Relaxed structures from a DFT study of gaseous AlMe(NMe3); name: methyl(trimethylamine)aluminium

They can include metastable forms and fragments. An ion may have rearranged or come apart. Learned potentials proposed many of the starting structures.

The neutral form of AlMe(NMe3) (1 Al, 4 C, 12 H and 1 N atoms, singlet), relaxed in ωB97X-D3(BJ):
18
pbc="F F F"
Al 1.77 -0.932 0.235
C 1.428 -1.201 -1.733
H 2.368 -1.526 -2.217
H 0.706 -2.027 -1.89
H 1.056 -0.337 -2.314
C 0.075 1.521 -0.043
N -0.153 0.188 0.525
C -1.285 -0.481 -0.127
C -0.382 0.285 1.973
H 0.214 1.441 -1.129
H 0.989 1.951 0.399
H -0.772 2.199 0.166
H -1.123 -0.511 -1.211
H -1.359 -1.515 0.244
H -2.236 0.04 0.086
H 0.494 0.743 2.451
H -0.505 -0.723 2.393
H -1.284 0.886 2.192

The cation of AlMe(NMe3) (1 Al, 4 C, 12 H and 1 N atoms, charge +1, doublet), relaxed in ωB97X-D3(BJ):
18
pbc="F F F"
Al 0.898 -1.156 -0.934
C 2.557 -0.143 -0.9
H 3.409 -0.765 -1.215
H 2.488 0.711 -1.597
H 2.768 0.25 0.109
C -0.552 1.257 -0.336
N -0.557 -0.178 0.068
C -1.894 -0.776 -0.212
C -0.25 -0.295 1.522
H -0.742 1.338 -1.417
H 0.422 1.705 -0.102
H -1.342 1.8 0.206
H -2.117 -0.695 -1.285
H -1.892 -1.836 0.076
H -2.668 -0.243 0.361
H 0.729 0.157 1.732
H -0.238 -1.356 1.814
H -1.02 0.226 2.111
